Relaxed structures from a DFT study of HF adsorbed on bare In0.5Ga0.5As(110)

They can include metastable forms and reference structures, such as a clean host or a free molecule. Learned potentials proposed many of the starting structures, and made any amorphous part.

A slab (As30FGa15HIn15), relaxed in r2SCAN+rVV10 with the first 24 atoms held:
62
Lattice="10.1604 0 0 -0.0606 14.3474 0 0 0 26" pbc="T T F"
As 9.29 2.441 5
As 2.495 7.223 5.001
As 5.863 12.005 5.002
As 2.868 0.101 5.187
As 6.235 4.884 5.186
As 9.6 9.665 5.185
In 0.324 0.246 5.726
In 3.692 5.027 5.726
In 7.057 9.808 5.729
Ga 7.025 2.679 5.833
Ga 0.23 7.46 5.834
Ga 3.598 12.243 5.835
As 5.894 1.146 7.337
In 0.028 3.471 7.277
As 9.26 5.927 7.338
In 3.393 8.253 7.279
As 2.467 10.711 7.339
In 6.761 13.036 7.279
Ga 3.418 1.101 7.382
Ga 6.785 5.884 7.382
Ga -0.008 10.668 7.379
As 2.648 3.445 7.492
As 6.013 8.226 7.495
As 9.381 13.01 7.493
As 5.92 4.739 9.415
As 9.293 9.556 9.435
As 2.502 14.333 9.442
In 6.848 2.282 9.498
As 9.472 2.269 9.535
Ga 3.436 4.692 9.481
In 0.05 7.097 9.484
As 2.675 7.055 9.534
Ga 6.809 9.489 9.479
In 3.424 11.874 9.487
As 6.048 11.854 9.546
Ga 0.013 14.249 9.493
As 5.906 8.315 11.448
As 2.537 3.515 11.472
As 9.266 13.084 11.49
Ga 0.072 3.466 11.583
As 9.438 5.808 11.633
In 6.809 5.863 11.623
Ga 3.445 8.248 11.582
As 2.638 10.585 11.628
Ga 6.801 12.997 11.641
As 6.081 1.022 11.673
In 3.451 1.059 11.703
In 0.009 10.623 11.702
Ga 0.336 7.397 13.139
In 0.312 0.253 13.249
Ga 7.166 2.619 13.154
In 3.638 5.066 13.221
Ga 3.707 12.144 13.152
In 6.999 9.696 13.35
As 9.501 2.616 13.793
As 2.68 7.405 13.784
As 6.042 12.101 13.817
As 6.118 4.688 13.915
As 9.517 9.439 13.971
As 2.721 14.209 13.974
H 6.403 6.9 14.728
F 6.318 7.821 14.96
